Relaxed structures: Fm-3m KBr(110) on Pnma SnSe(100)

3 cells of KBr(110) on 5 of SnSe(100), with [1-10] along [001]; the film is strained by +4.7% and −0.4% in the plane and −0.3% along its normal. The learned potential PET-MAD placed the film on the substrate, for up to three pairs of terminations. DFT then relaxed up to 6 Å on each side of the interface, with the rest of the substrate held and the rest of the film rigid, and the same atoms of each slab alone.

The interface (24 Br, 24 K, 40 Se and 40 Sn atoms), relaxed in r2SCAN+rVV10:
128
Lattice="0 4.6081 0 -20.561 0 0 0 0 53.76" pbc="T T F"
Sn -17.493 4.126 7.166
Sn -13.381 4.126 7.166
Sn -9.268 4.126 7.166
Sn -5.156 4.126 7.166
Sn -1.044 4.126 7.166
Se -19.549 2.27 7.471
Se -15.437 2.27 7.471
Se -11.324 2.27 7.471
Se -7.212 2.27 7.471
Se -3.1 2.27 7.471
Se -17.494 4.575 9.869
Se -13.382 4.575 9.869
Se -9.27 4.575 9.869
Se -5.158 4.575 9.869
Se -1.046 4.575 9.869
Sn -19.551 1.81 10.171
Sn -15.439 1.81 10.171
Sn -11.327 1.81 10.171
Sn -7.215 1.81 10.171
Sn -3.103 1.81 10.171
Sn -17.477 2.869 12.93
Sn -13.365 2.869 12.93
Sn -9.252 2.869 12.93
Sn -5.14 2.869 12.93
Sn -1.028 2.869 12.93
Se -19.533 0.089 13.266
Se -15.421 0.089 13.266
Se -11.309 0.089 13.266
Se -7.196 0.089 13.266
Se -3.084 0.089 13.266
Se -17.477 2.393 15.655
Se -13.365 2.393 15.655
Se -9.252 2.393 15.655
Se -5.14 2.393 15.655
Se -1.028 2.393 15.655
Sn -19.533 0.565 15.991
Sn -15.421 0.565 15.991
Sn -11.309 0.565 15.991
Sn -7.196 0.565 15.991
Sn -3.084 0.565 15.991
Sn -17.477 4.043 18.673
Sn -13.365 4.043 18.673
Sn -9.252 4.043 18.673
Sn -5.14 4.043 18.673
Sn -1.028 4.043 18.673
Se -19.533 2.216 19.009
Se -15.421 2.216 19.009
Se -11.309 2.216 19.009
Se -7.196 2.216 19.009
Se -3.084 2.216 19.009
Se -17.477 4.519 21.398
Se -13.365 4.519 21.398
Se -9.252 4.519 21.398
Se -5.14 4.519 21.398
Se -1.028 4.519 21.398
Sn -19.533 1.739 21.734
Sn -15.421 1.739 21.734
Sn -11.309 1.739 21.734
Sn -7.196 1.739 21.734
Sn -3.084 1.739 21.734
Sn -17.494 2.794 24.402
Sn -5.112 2.792 24.392
Sn -13.304 2.811 24.486
Sn -9.297 2.812 24.493
Sn -1.012 2.813 24.523
Se -15.406 0.014 24.746
Se -19.521 0.03 24.834
Se -7.195 0.015 24.751
Se -3.076 0.025 24.821
Se -11.301 0.049 24.877
Se -17.44 2.342 27.08
Se -5.151 2.342 27.065
Se -13.391 2.335 27.198
Se -9.21 2.332 27.208
Se -1.021 2.31 27.243
Sn -15.44 0.468 27.38
Sn -7.148 0.471 27.389
Sn -3.148 0.492 27.53
Sn -19.452 0.501 27.559
Sn -11.304 0.547 27.674
K -14.908 2.598 30.427
Br -11.367 2.407 30.46
Br -18.371 2.451 30.542
K -7.869 2.598 30.453
Br -4.45 2.46 30.559
K -1.132 2.581 30.577
Br -14.822 0.249 32.673
K -11.39 0.157 32.72
Br -7.971 0.248 32.698
K -18.273 0.179 32.751
K -4.529 0.183 32.759
Br -1.117 0.24 32.778
Br -18.251 2.511 35.06
K -14.824 2.511 35.06
Br -11.397 2.511 35.06
K -7.97 2.511 35.06
Br -4.543 2.511 35.06
K -1.117 2.511 35.06
K -18.251 0.207 37.367
Br -14.824 0.207 37.367
K -11.397 0.207 37.367
Br -7.97 0.207 37.367
K -4.543 0.207 37.367
Br -1.117 0.207 37.367
Br -18.251 2.511 39.675
K -14.824 2.511 39.675
Br -11.397 2.511 39.675
K -7.97 2.511 39.675
Br -4.543 2.511 39.675
K -1.117 2.511 39.675
K -18.251 0.207 41.983
Br -14.824 0.207 41.983
K -11.397 0.207 41.983
Br -7.97 0.207 41.983
K -4.543 0.207 41.983
Br -1.117 0.207 41.983
Br -18.252 2.514 44.307
K -14.816 2.514 44.342
Br -11.398 2.514 44.307
K -7.963 2.514 44.342
Br -4.544 2.514 44.307
K -1.109 2.514 44.342
K -18.252 0.207 46.499
K -11.398 0.207 46.499
K -4.544 0.207 46.499
Br -14.824 0.214 46.562
Br -7.97 0.214 46.562
Br -1.117 0.214 46.562

The strained slab of Fm-3m KBr(110) alone (24 Br and 24 K atoms), relaxed in r2SCAN+rVV10:
48
Lattice="0 4.6081 0 -20.561 0 0 0 0 30.24" pbc="T T F"
Br -18.25 2.518 7.081
K -14.825 2.514 7.143
Br -11.396 2.518 7.081
K -7.972 2.514 7.143
Br -4.542 2.518 7.081
K -1.118 2.514 7.143
K -18.249 0.211 9.298
Br -14.825 0.212 9.333
K -11.396 0.211 9.298
Br -7.971 0.212 9.333
K -4.542 0.211 9.298
Br -1.117 0.212 9.333
Br -18.25 2.514 11.657
K -14.823 2.514 11.657
Br -11.397 2.514 11.657
K -7.97 2.514 11.657
Br -4.543 2.514 11.657
K -1.116 2.514 11.657
K -18.25 0.21 13.965
Br -14.823 0.21 13.965
K -11.397 0.21 13.965
Br -7.97 0.21 13.965
K -4.543 0.21 13.965
Br -1.116 0.21 13.965
Br -18.25 2.514 16.273
K -14.823 2.514 16.273
Br -11.397 2.514 16.273
K -7.97 2.514 16.273
Br -4.543 2.514 16.273
K -1.116 2.514 16.273
K -18.25 0.21 18.581
Br -14.823 0.21 18.581
K -11.397 0.21 18.581
Br -7.97 0.21 18.581
K -4.543 0.21 18.581
Br -1.116 0.21 18.581
Br -18.251 2.517 20.905
K -14.816 2.517 20.94
Br -11.397 2.517 20.905
K -7.962 2.517 20.94
Br -4.544 2.517 20.905
K -1.109 2.517 20.94
K -18.251 0.21 23.097
K -11.397 0.21 23.097
K -4.544 0.21 23.097
Br -14.823 0.217 23.159
Br -7.97 0.217 23.159
Br -1.116 0.217 23.159
